Relaxed crystal structures

Na2SrO2 (P-3m1), relaxed in r2SCAN+rVV10:
{"group": "P-3m1", "cell": {"a": 3.74, "c": 6.138}, "sites": [["Na", "2d", "1/3", "2/3", 0.3723], ["Sr", "1a", 0, 0, 0], ["O", "2d", "1/3", "2/3", 0.766]]}

BaCu2O2 (I41/amd), relaxed in rev-vdW-DF2:
{"group": "I4_1/amd", "origin": 2, "cell": {"a": 5.732, "c": 10.063}, "sites": [["Ba", "4a", 0, 0.75, 0.125], ["Cu", "8d", 0, 0, 0.5], ["O", "8e", 0, 0.25, 0.1353]]}
